Relaxed structures: amorphous Al73Si16Ti11 oxide

A learned potential made each cell by melting and quenching, and DFT then relaxed it at 0 K.

A cell of the glass, with its volume free (Al28O62Si6Ti4), relaxed in r2SCAN+rVV10:
100
Lattice="10.3407 0 0 0 10.3407 0 0 0 10.3407" pbc="T T T"
O 7.096 0.188 0.006
Al 6.825 1.909 0.173
O 4.051 9.998 0.197
Si 2.696 0.521 0.336
O 6.915 5.448 0.343
Si 0.409 4.672 0.403
O 9.205 4.348 0.62
O 2.823 7.681 0.576
Al 1.025 7.961 0.618
Al 6.103 6.925 0.738
O 7.26 8.209 0.769
O 0.734 6.148 1.03
O 1.492 9.981 0.977
Si 9.488 1.48 1.218
O 5.453 2.173 1.211
Al 2.984 3.518 1.311
O 3.023 1.703 1.418
O 7.998 2.144 1.524
O 1.201 3.692 1.469
O 9.253 10.218 1.551
Al 7.597 9.605 1.737
Al 8.216 4.914 1.941
O 5.073 6.728 2.149
Al 3.518 7.629 2.225
O 0.526 8.243 2.313
O 0.19 1.601 2.499
Al 0.501 10.025 2.505
Ti 4.846 1.188 2.562
O 8.794 6.395 2.623
O 3.643 4.308 2.724
O 6.647 4.455 2.716
O 6.355 0.115 2.811
Ti 0.567 6.469 2.933
O 3.622 9.179 3.041
Al 5.125 5.165 3.121
O 2.462 6.636 3.145
O 8.902 3.767 3.19
Al 7.313 2.863 3.268
Al 0.23 3.247 3.336
O 8.136 8.971 3.458
O 5.493 2.406 3.827
O 1.022 4.804 3.836
Al 8.488 7.355 4.054
O 3.549 1.025 4.222
O 1.255 9.927 4.178
Al 2.801 5.195 4.277
Si 2.911 9.862 4.332
Al 7.516 10.293 4.447
O 7.821 1.698 4.479
O 10.179 7.146 4.551
O 4.589 5.477 4.77
O 0.141 2.497 4.982
O 2.841 3.467 5.123
Al 4.313 2.409 5.269
O 7.6 7.058 5.465
O 9.138 0.118 5.594
O 2.316 6.552 5.646
O 3.141 9.166 5.797
O 6.45 9.679 5.796
Al 8.961 2.072 5.868
Al 0.621 6.518 5.978
Ti 0.345 9.795 6.13
Ti 1.42 3.176 6.257
O 5.238 3.522 6.351
O 8.258 3.614 6.547
O 1.584 0.751 6.644
O 0.448 4.871 6.584
Al 4.966 5.351 6.639
Al 6.721 7.97 6.596
O 4.406 1.035 6.67
O 5.146 7.225 6.667
Al 3.38 7.449 6.779
O 0.153 7.98 6.883
Si 5.883 0.363 6.991
O 6.993 1.496 7.146
Al 6.697 3.256 7.306
Al 3.032 0.012 7.401
O 10.15 2.464 7.507
O 2.432 3.077 7.7
Al 9.603 4.194 7.709
O 3.482 5.708 7.691
O 6.247 5.031 7.956
O 10.044 10.131 7.973
O 7.725 8.344 8.111
O 3.016 8.656 8.136
O 5.559 9.771 8.236
Al 9.508 8.473 8.312
Al 0.502 1.233 8.604
O 8.679 5.32 8.63
Al 2.675 4.502 8.716
O 2.243 0.807 9.095
O 7.073 3.157 9.244
O 0.886 4.583 9.195
Si 7.272 4.849 9.221
Al 6.666 9.019 9.466
O 5.353 7.682 9.697
O 10.24 8.031 9.731
Al 3.816 8.465 9.684
O 10.068 1.724 10.107
O 3.491 4.205 10.183

A cell of the glass, with its volume free (Al28O62Si6Ti4), relaxed in r2SCAN+rVV10:
100
Lattice="10.5715 0 0 0 10.5715 0 0 0 10.5715" pbc="T T T"
O 7.678 0.527 0.041
O 10.506 6.415 0.036
O 1.538 2.701 0.052
Al 1.366 10.073 0.232
Si 3.009 3.368 0.275
O 10.434 0.392 0.49
Si 6.812 5.113 0.745
Ti 7.537 2.107 0.793
Al 1.283 5.736 0.842
Al 4.835 8.528 0.822
O 3.864 2 0.856
O 6.58 8.397 1
Al 8.874 10.107 0.985
O 4.652 10.246 0.973
O 9.448 2.754 1.144
O 5.366 5.494 1.306
O 2.038 9.743 1.802
O 3.109 4.138 1.891
O 7.869 4.803 1.933
O 6.253 2.034 2.049
O 0.478 4.659 2.012
O 2.212 6.66 2.021
Al 4.852 0.897 2.258
O 8.503 0.962 2.349
Al 9.402 4.142 2.278
Al 3.958 5.884 2.267
O 4.285 7.821 2.309
O 8.677 9.008 2.489
O 1.324 1.892 2.636
Al 2.608 8.276 2.622
Al 6.891 8.78 2.707
Al 10.142 1.573 2.776
Al 1.692 3.584 2.795
O 6.108 10.311 3.083
O 0.063 0.014 3.487
Al 1.878 0.246 3.491
O 3.666 0.923 3.567
Al 7.225 0.993 3.629
O 9.737 3.079 3.708
O 6.654 7.596 3.897
Al 9.483 9.441 4.043
O 4.241 5.777 4.066
O 2.189 9.007 4.15
O 1.59 4.066 4.494
O 6.788 2.156 4.767
O 8.221 10.461 4.801
Ti 5.735 6.545 4.966
Al 3.433 1.746 5.145
O 4.233 3.294 5.097
O 1.812 0.984 5.198
Al 10.481 3.852 5.168
O 9.396 5.177 5.334
O 10.214 8.387 5.284
O 6.712 4.928 5.388
Ti 2.912 5.094 5.444
O 1.966 6.596 5.532
Al 1.441 8.249 5.545
Al 5.928 3.324 5.623
Si 8.103 5.448 6.237
O 7.865 7.046 6.29
Si 7.997 0.242 6.427
O 5.027 7.02 6.476
O 6.427 0.205 6.749
O 0.175 3.225 6.719
O 8.727 1.635 6.769
Al 9.184 8.078 6.774
Al 1.852 0.498 6.901
O 3.469 1.374 6.944
O 1.762 9.268 6.98
O 3.003 4.532 7.101
O 8.722 9.651 7.25
O 5.799 3.228 7.436
Si 10.021 2.13 7.629
O 7.957 4.783 7.682
O 4.238 9.12 7.747
O 0.568 0.986 7.934
Al 4.498 2.256 8.069
O 9.995 7.384 8.144
Al 5.713 10.003 8.089
O 2.872 6.875 8.237
Al 4.944 7.383 8.264
Al 6.529 4.454 8.604
Ti 2.683 8.595 8.598
Al 3.382 5.142 8.71
O 5.153 5.626 8.733
O 6.432 8.464 8.753
O 5.153 0.876 9.02
O 9.523 2.578 9.099
O 3.804 3.322 9.322
O 2.586 10.512 9.625
Si 10.264 7.686 9.681
O 1.04 8.61 9.867
O 4.101 7.993 9.957
Al 7.391 7.881 10.1
O 7.383 6.159 10.211
Al 3.998 0.666 10.304
O 6.785 3.721 10.314
O 2.509 5.031 10.301
O 9.011 8.617 10.34
Al 10.52 2.137 10.414

A cell of the glass, with its volume free (Al28O64Si6Ti5), relaxed in r2SCAN+rVV10:
103
Lattice="10.4987 0 0 0 10.4987 0 0 0 10.4987" pbc="T T T"
Ti 1.516 9.893 0.197
Al 5.816 3.92 0.281
O 2.894 6.092 0.377
O 1.473 4.091 0.47
Si 9.374 5.67 0.562
Ti 6.866 7.998 0.552
Ti 7.128 0.9 0.666
O 4.045 3.482 0.696
O 8.118 6.704 0.707
O 5.426 0.149 0.907
O 0.137 1.36 0.937
O 3.415 8.984 0.928
O 6.588 2.574 1.286
Al 1.477 5.626 1.436
O 2.334 1.786 1.721
Si 4.703 9.531 1.805
O 5.976 4.883 1.857
O 8.104 0.401 2.007
O 10.092 5.282 2.05
O 0.959 9.746 2.03
Si 3.292 3.036 2.076
O 5.839 8.289 2.051
Al 0.962 0.983 2.599
O 1.551 6.987 2.576
O 2.399 4.26 2.789
Al 6.37 3.195 2.974
O 4.466 2.531 3.058
Al 0.614 8.365 3.071
O 4.272 10.093 3.243
Ti 5.811 6.047 3.282
O 7.818 6.026 3.279
O 8.217 3.262 3.404
Al 9.058 4.773 3.406
O 4.132 6.521 3.427
Al 8.315 1.32 3.51
O 10.084 1.295 3.634
O 6.563 1.572 3.821
Al 4.92 1.022 4.007
O 9.556 8.269 3.956
Al 2.718 7.155 4.219
O 1.97 1.001 4.284
O 5.742 4.355 4.35
O 1.793 8.651 4.366
Al 1.881 4.346 4.491
Al 8.208 7.117 4.569
O 6.424 7.466 4.724
O 0.416 3.452 4.859
O 8.182 0.062 5.039
O 1.532 6.028 4.982
Al 0.456 1.627 5.233
O 9.323 5.463 5.192
Al 1.942 10.064 5.319
O 3.245 4.145 5.488
Al 9.386 9.304 5.501
O 4.726 2.08 5.567
Si 4.774 3.778 5.573
O 5.224 10.202 5.678
O 0.264 10.3 5.745
O 3.673 7.691 5.782
Al 5.333 8.381 5.799
O 9.322 2.061 6.116
Al 9.488 3.869 6.188
Al 0.32 6.177 6.232
O 8.705 7.768 6.174
Si 8.225 0.899 6.464
Si 5.293 0.99 6.701
O 1.573 1.865 6.854
O 5.462 4.244 6.907
O 6.815 1.452 6.991
O 2.548 9.768 6.99
O 0.342 4.665 7.127
Al 2.655 7.986 7.271
O 0.913 7.401 7.392
O 6.043 8.106 7.403
O 8.74 10.218 7.433
O 8.36 3.816 7.556
Al 7.732 7.557 7.643
Al 1.229 3.329 7.812
Al 2.624 0.835 7.896
O 4.355 1.013 7.964
Al 6.739 4.33 8.034
O 7.027 6.056 8.23
O 3.648 7.125 8.412
Al 5.351 6.642 8.583
O 2.617 3.518 8.767
O 8.966 8.024 8.752
O 10.496 2.678 8.947
Al 0.2 7.811 9.162
Al 8.822 9.989 9.209
Al 8.666 2.993 9.252
O 6.816 3.317 9.433
O 4.98 5.058 9.497
O 2.08 0.792 9.595
O 1.917 8.399 9.605
O 8.37 1.226 9.667
O 10.41 9.554 9.883
Al 3.27 4.58 9.98
O 5.359 7.597 10.106
Al 3.461 7.618 10.22
O 7.478 9.488 10.27
Ti 1.124 2.391 10.433
O 8.989 4.304 10.391
O 0.149 6.508 10.434

A cell of the glass, with its volume free (Al28O62Si6Ti4), relaxed in r2SCAN+rVV10:
100
Lattice="10.5632 0 0 0 10.5632 0 0 0 10.5632" pbc="T T T"
O 9.673 2.438 0.044
O 10.022 8.694 0.074
Al 3.621 2.794 0.285
O 1.947 3.357 0.365
O 5.545 9.829 0.503
Al 6.374 0.808 0.559
Ti 9.089 4.199 0.604
Al 8.328 9.125 0.568
O 2.004 9.552 0.666
O 8.11 0.307 0.824
O 3.645 1.091 0.841
O 4.566 4.147 0.885
Al 3.795 9.784 0.962
Al 0.684 8.69 1.415
Al 9.152 1.519 1.636
O 5.992 6.327 1.705
O 8.814 5.817 1.807
O 8.194 2.978 1.938
O 7.865 8.227 1.94
O 5.784 1.583 2.048
Al 1.293 2.877 1.956
O 0.121 4.204 1.99
Si 4.993 5.061 2.147
O 0.886 7.105 2.12
O 0.274 1.425 2.171
Si 7.484 6.72 2.284
Al 10.434 5.793 2.595
Al 4.039 1.276 2.668
O 2.807 2.625 2.813
Al 6.714 2.829 2.823
O 3.918 9.992 2.752
O 3.768 5.513 3.15
O 0.298 9.263 3.073
O 5.916 4.256 3.185
O 8.85 0.808 3.457
Al 0.104 0.37 3.714
O 2.907 7.89 3.834
O 7.562 6.478 3.881
Al 1.145 7.867 3.982
O 1.801 0.676 4.14
Si 3.967 9.057 4.124
O 5.506 8.597 4.247
O 0.26 6.119 4.326
O 4.246 1.424 4.417
O 6.754 2.192 4.484
Al 2.585 2.276 4.721
Si 8.171 1.43 4.819
O 1.431 3.71 4.751
Ti 3.742 5.367 4.985
Ti 6.481 7.306 5.063
O 9.08 2.686 5.266
Si 0.842 5.009 5.45
Al 5.252 2.313 5.474
O 4.03 3.648 5.457
O 10.503 0.133 5.608
O 3.605 9.711 5.633
O 5.15 6.164 5.692
O 1.252 8.537 5.687
Al 1.753 10.398 5.714
O 7.857 0.383 5.976
O 2.095 5.906 6.066
O 7.514 7.995 6.249
O 2.282 1.469 6.427
O 10.31 4.681 6.608
Al 9.315 0.153 6.879
Al 9.247 3.219 6.875
O 5.499 1.802 7.095
Al 1.663 7.519 7.103
Al 4.208 9.345 7.3
O 3.414 7.727 7.548
O 9.548 1.698 7.794
O 8.289 4.257 7.902
O 0.105 6.907 7.886
Al 7.529 8.399 7.957
O 5.786 9.059 8.015
O 9.099 9.365 7.981
Al 2.468 1.691 8.15
Al 9.534 5.579 8.094
O 5.668 4.098 8.321
O 3.397 10.543 8.327
O 1.215 3.146 8.44
O 8.123 6.673 8.391
O 1.295 8.857 8.418
Si 5.395 2.507 8.527
Al 10.257 8.364 8.849
Ti 6.83 5.321 8.932
O 3.799 2.545 9.053
Al 3.734 6.901 9.112
Al 0.026 2.015 9.178
O 1.265 0.815 9.272
O 2.506 5.76 9.338
O 5.505 6.694 9.325
Al 2.188 9.881 9.46
Al 1.434 4.468 9.612
O 6.212 1.816 9.723
O 10.236 4.951 9.75
Al 5.651 8.556 9.789
O 7.413 8.617 9.779
O 3.827 8.441 10.1
O 7.508 4.687 10.462

A cell of the glass, with its volume free (Al28O62Si6Ti4), relaxed in r2SCAN+rVV10:
100
Lattice="10.4704 0 0 0 10.4704 0 0 0 10.4704" pbc="T T T"
Ti 0.765 2.087 0.123
O 1.45 9.203 0.262
O 1.646 3.599 0.609
O 4.181 9.928 0.65
Al 8.684 4.61 0.922
O 9.567 2.994 0.986
Si 1.453 5.132 1.1
O 10.357 5.386 1.46
Al 9.706 7.126 1.52
O 9.112 8.927 1.513
O 6.438 10.214 1.526
Al 6.777 1.701 1.585
O 7.272 3.526 1.623
O 4.835 4.906 1.622
O 8.134 6.207 1.77
O 3.34 7.865 1.786
Si 1.87 8.59 1.751
Al 4.902 9.113 2.079
O 0.591 1.528 2.343
O 5.716 7.507 2.347
O 8.355 1.141 2.374
Si 9.561 2.255 2.42
Al 4.224 6.435 2.412
O 0.733 7.656 2.353
Al 7.95 9.856 2.359
O 2.348 5.384 2.458
O 2.154 9.927 2.614
Al 5.892 3.905 2.656
O 5.512 2.136 2.781
Si 1.474 0.623 3.447
Ti 7.21 6.616 3.498
O 9.433 3.233 3.673
O 4.743 9.882 3.68
O 6.341 5.075 3.866
O 7.609 9.406 3.99
O 2.723 1.478 4.085
Al 4.686 1.245 4.159
Al 2.181 5.779 4.157
O 3.81 6.473 4.189
O 0.443 0.075 4.522
O 8.723 6.633 4.506
O 6.251 7.55 4.888
O 4.429 2.879 5.021
Al 5.735 9.264 5.128
O 0.998 6.525 5.226
Al 2.637 2.788 5.385
O 2.313 4.517 5.374
Al 8.471 9.695 5.447
O 5.689 0.559 5.546
Ti 9.224 2.77 5.459
O 7.174 2.902 5.532
Al 4.958 6.604 5.57
O 8.643 0.942 5.722
O 0.662 2.508 5.727
Al 9.863 6.987 5.759
Al 5.665 3.684 6.003
O 9.807 8.739 6.039
Al 0.625 9.973 6.161
O 4.512 8.224 6.377
O 2.13 9.221 6.378
Al 6.976 1.372 6.486
O 5.209 5.231 6.526
Al 1.492 5.498 6.708
O 7.218 9.466 6.717
O 9.144 3.92 6.802
O 2.806 2.101 7.063
Si 3.107 8.297 7.172
O 10.244 6.238 7.416
O 0.353 0.586 7.511
Al 1.093 2.286 7.481
O 5.643 2.484 7.516
O 2.635 6.691 7.469
O 1.25 4.159 7.823
O 7.894 1.569 8.12
O 7.832 7.286 8.116
Si 7.537 8.852 8.237
Al 4.03 2.084 8.306
Al 10.007 4.239 8.276
Al 9.443 0.846 8.658
O 3.09 8.595 8.807
O 8.966 9.549 8.77
O 4.325 0.479 8.899
O 10.32 2.538 8.887
Al 9.226 6.637 8.873
Al 6.75 2.628 8.954
Al 3.009 6.822 9.282
O 6.417 9.237 9.278
O 4.083 3.42 9.451
O 6.719 4.252 9.538
O 9.171 5.015 9.603
O 4.612 6.324 9.601
O 2.059 1.195 9.775
Al 2.944 10.111 9.848
Ti 5.081 4.712 10.145
Al 5.584 10.456 10.141
O 9.91 7.512 10.195
O 6.361 1.603 10.335
O 9.956 0.591 10.377
O 1.931 6.116 10.389
Al 9.985 9.285 10.41

A cell of the glass, with its volume free (Al28O64Si7Ti4), relaxed in r2SCAN+rVV10:
103
Lattice="10.5225 0 0 0 10.5225 0 0 0 10.5225" pbc="T T T"
O 1.226 0.745 0.073
Si 5.359 3.181 0.261
O 2.464 5.984 0.464
O 1.756 3.175 0.641
O 4.678 7.207 0.672
O 9.168 7.201 0.768
Si 8.529 5.67 0.909
O 7.2 8.972 0.924
Al 2.855 7.506 1.116
Al 1.808 10.062 1.166
O 7.038 5.829 1.423
Ti 9.081 8.849 1.362
Al 5.337 5.583 1.487
O 4.972 3.84 1.632
Ti 5.525 9.302 1.84
O 9.613 5 1.87
O 0.442 9.115 1.926
O 3.408 9.222 2.109
O 6.082 0.292 2.521
O 2.236 0.802 2.455
Ti 1.581 2.588 2.478
O 2.23 7.125 2.902
O 4.576 6.006 2.962
O 10.508 2.318 3.1
O 5.752 8.329 3.282
O 8.589 9.262 3.272
Al 0.879 8.194 3.355
Al 10.09 5.411 3.475
O 1.104 4.619 3.63
Al 2.986 10.193 3.581
Al 7.416 0.109 3.697
O 2.82 2.918 3.816
Si 3.461 6.546 3.885
O 10.102 7.173 3.942
O 8.05 1.608 4.091
Al 9.284 2.741 4.295
O 1.583 9.411 4.392
O 9.041 4.514 4.519
Si 2.195 4.107 4.73
Al 8.85 8.271 4.827
O 4.204 10.266 4.83
Al 5.311 8.75 4.94
O 3.028 5.47 5.012
O 3.828 7.681 4.993
O 6.944 9.716 5.168
O 4.639 2.3 5.847
O 7.976 7.015 5.753
O 9.977 2.198 5.932
O 7.212 3.666 5.873
O 9.975 9.168 6.021
Al 8.249 5.171 6.093
Al 1.195 9.755 6.12
Al 3.833 0.784 6.24
O 2.001 0.876 6.234
O 1.81 3.649 6.196
Si 6.069 2.694 6.431
O 5.651 8.289 6.645
O 7.003 1.318 6.7
Al 1.022 2.276 6.79
Ti 3.267 7.083 6.892
Al 6.553 10.046 6.899
Al 8.63 1.901 6.968
O 9.802 5.092 6.974
O 2.455 8.88 6.972
O 4.386 5.79 7.395
O 1.668 6.35 7.36
Al 6.962 7.312 7.357
O 4.964 0.134 7.474
O 7.242 5.606 7.681
O 7.829 8.997 7.806
Al 9.648 9.064 7.831
O 5.716 3.309 7.924
Si 0.167 6.01 7.932
O 9.057 0.672 8.161
O 8.369 3.074 8.306
O 9.96 7.393 8.318
O 0.642 9.901 8.297
Al 4.374 4.388 8.366
O 0.722 2.262 8.562
O 3.691 7.902 8.703
Al 2.333 9.315 8.77
O 3.033 0.492 8.9
Al 7.09 4.33 8.933
O 2.929 3.683 9.013
O 0.443 4.936 9.243
O 6.388 7.738 9.191
Al 4.823 0.485 9.261
O 6.702 0.355 9.382
Al 10.402 0.694 9.436
Al 9.801 3.538 9.416
Al 7.909 1.636 9.551
Al 7.432 9.254 9.678
Al 2.349 1.988 9.762
Si 4.894 7.987 9.761
O 5.386 4.684 9.856
O 8.522 4.825 10.019
Al 1.941 4.639 10.182
O 9.19 9.723 10.175
O 4.401 1.945 10.296
O 9.442 2.018 10.34
O 6.866 2.82 10.345
O 4.854 9.531 10.322
O 2.158 8.75 10.505
